Relaxed structures: SrCuGaN

In SrCuGaN, every Cu atom was replaced by Zn, Ag or Au. Each began in the structure of SrCuGaN, and the atoms and the lattice relaxed within its symmetry.

SrCuGaN (P4/nmm), relaxed in optB88-vdW (CP2K):
{"group": "P4/nmm", "origin": 2, "cell": {"a": 3.827, "c": 9.692}, "sites": [["Cu", "2a", 0.25, 0.75, 0], ["Ga", "2c", 0.25, 0.25, 0.1714], ["N", "2c", 0.25, 0.25, 0.3634], ["Sr", "2c", 0.25, 0.25, 0.63]]}

SrZnGaN (P4/nmm), relaxed in PBEsol (our DFT code):
{"group": "P4/nmm", "origin": 2, "cell": {"a": 3.844, "c": 9.617}, "sites": [["Ga", "2c", 0.25, 0.25, 0.1785], ["N", "2c", 0.25, 0.25, 0.3686], ["Sr", "2c", 0.25, 0.25, 0.6288], ["Zn", "2a", 0.25, 0.75, 0]]}

SrZnGaN (P4/nmm), relaxed in optB88-vdW (CP2K):
{"group": "P4/nmm", "origin": 2, "cell": {"a": 3.93, "c": 9.769}, "sites": [["Ga", "2c", 0.25, 0.25, 0.1779], ["N", "2c", 0.25, 0.25, 0.3685], ["Sr", "2c", 0.25, 0.25, 0.6283], ["Zn", "2a", 0.25, 0.75, 0]]}

SrAgGaN (P4/nmm), relaxed in PBEsol (our DFT code):
{"group": "P4/nmm", "origin": 2, "cell": {"a": 3.882, "c": 9.821}, "sites": [["Ag", "2a", 0.25, 0.75, 0], ["Ga", "2c", 0.25, 0.25, 0.186], ["N", "2c", 0.25, 0.25, 0.3712], ["Sr", "2c", 0.25, 0.25, 0.6255]]}

SrAgGaN (P4/nmm), relaxed in optB88-vdW (CP2K):
{"group": "P4/nmm", "origin": 2, "cell": {"a": 3.964, "c": 9.988}, "sites": [["Ag", "2a", 0.25, 0.75, 0], ["Ga", "2c", 0.25, 0.25, 0.1858], ["N", "2c", 0.25, 0.25, 0.3713], ["Sr", "2c", 0.25, 0.25, 0.6251]]}

SrAuGaN (P4/nmm), relaxed in PBEsol (our DFT code):
{"group": "P4/nmm", "origin": 2, "cell": {"a": 3.923, "c": 9.637}, "sites": [["Au", "2a", 0.25, 0.75, 0], ["Ga", "2c", 0.25, 0.25, 0.1822], ["N", "2c", 0.25, 0.25, 0.3708], ["Sr", "2c", 0.25, 0.25, 0.6281]]}

SrAuGaN (P4/nmm), relaxed in optB88-vdW (CP2K):
{"group": "P4/nmm", "origin": 2, "cell": {"a": 3.999, "c": 9.756}, "sites": [["Au", "2a", 0.25, 0.75, 0], ["Ga", "2c", 0.25, 0.25, 0.1815], ["N", "2c", 0.25, 0.25, 0.3707], ["Sr", "2c", 0.25, 0.25, 0.6285]]}

SrAgGaN (P4/nmm), held on the lattice of SrCuGaN, relaxed in r2SCAN (our DFT code):
{"group": "P4/nmm", "origin": 2, "cell": {"a": 3.785, "c": 9.583}, "sites": [["Ag", "2a", 0.25, 0.75, 0], ["Ga", "2c", 0.25, 0.25, 0.1864], ["N", "2c", 0.25, 0.25, 0.373], ["Sr", "2c", 0.25, 0.25, 0.6281]]}

SrAgGaN (P4/nmm), held on the lattice of SrCuGaN, relaxed in PBEsol (our DFT code):
{"group": "P4/nmm", "origin": 2, "cell": {"a": 3.744, "c": 9.555}, "sites": [["Ag", "2a", 0.25, 0.75, 0], ["Ga", "2c", 0.25, 0.25, 0.1868], ["N", "2c", 0.25, 0.25, 0.3744], ["Sr", "2c", 0.25, 0.25, 0.6279]]}

SrAgGaN (P4/nmm), held on the lattice of SrCuGaN, relaxed in optB88-vdW (CP2K):
{"group": "P4/nmm", "origin": 2, "cell": {"a": 3.827, "c": 9.693}, "sites": [["Ag", "2a", 0.25, 0.75, 0], ["Ga", "2c", 0.25, 0.25, 0.1866], ["N", "2c", 0.25, 0.25, 0.3745], ["Sr", "2c", 0.25, 0.25, 0.6281]]}
